Relaxed structures: GeI2 on phosphorene

In the stack, the two sheets are strained by up to about 3% to share a cell.

The stack (Ge12I24P48), relaxed in r2SCAN+rVV10:
84
Lattice="11.0211 0 0 3.1575 16.61 0 0 0 23.2293" pbc="T T F"
P 10.833 0.378 7.007
P 8.713 1.011 7.007
P 2.835 1.759 7.003
P 0.714 2.394 6.995
P 5.85 3.144 7.003
P 3.73 3.777 6.989
P 8.872 4.528 7.008
P 6.751 5.159 6.996
P 11.885 5.917 7.004
P 9.765 6.548 7.007
P 3.887 7.298 7.001
P 1.767 7.931 7.007
P 6.902 8.681 7.003
P 4.783 9.315 7.006
P 9.926 10.063 7.007
P 7.806 10.696 7.008
P 12.939 11.451 6.997
P 10.819 12.083 7.007
P 4.94 12.834 6.987
P 2.819 13.468 6.997
P 7.955 14.218 6.991
P 5.834 14.853 6.995
P 10.977 15.602 7.006
P 8.856 16.235 7.002
P 5.324 0.373 9.085
P 3.203 1.012 9.087
P 8.344 1.76 9.09
P 6.219 2.398 9.089
P 11.369 3.143 9.073
P 9.244 3.78 9.091
P 3.361 4.527 9.063
P 1.24 5.162 9.079
P 6.375 5.91 9.074
P 4.255 6.545 9.077
P 9.394 7.295 9.091
P 7.27 7.93 9.083
P 12.42 8.681 9.091
P 10.295 9.316 9.091
P 4.415 10.067 9.086
P 2.294 10.703 9.077
P 7.43 11.451 9.085
P 5.31 12.089 9.064
P 10.448 12.832 9.089
P 8.322 13.472 9.071
P 13.471 14.213 9.08
P 11.346 14.853 9.088
P 5.465 15.596 9.079
P 3.344 16.236 9.089
I 6.62 1.086 12.716
I 10.547 2.468 12.716
I 3.469 3.85 12.72
I 7.412 5.238 12.714
I 11.342 6.628 12.71
I 4.26 8.014 12.712
I 8.198 9.395 12.709
I 12.124 10.779 12.714
I 5.045 12.161 12.724
I 8.989 13.547 12.723
I 12.92 14.936 12.722
I 5.839 16.318 12.723
Ge 0.305 0.167 14.484
Ge 4.244 1.552 14.483
Ge 8.182 2.937 14.479
Ge 1.097 4.321 14.481
Ge 5.035 5.704 14.481
Ge 8.972 7.086 14.477
Ge 1.883 8.468 14.478
Ge 5.821 9.85 14.48
Ge 9.76 11.233 14.479
Ge 2.675 12.618 14.485
Ge 6.612 14.004 14.488
Ge 10.55 15.39 14.484
I 8.964 0.634 16.244
I 1.878 2.02 16.242
I 5.813 3.405 16.243
I 9.751 4.788 16.242
I 2.666 6.172 16.241
I 6.602 7.558 16.242
I 10.541 8.943 16.242
I 3.456 10.328 16.241
I 7.392 11.713 16.243
I 11.331 13.096 16.242
I 4.247 14.478 16.241
I 8.183 15.86 16.243
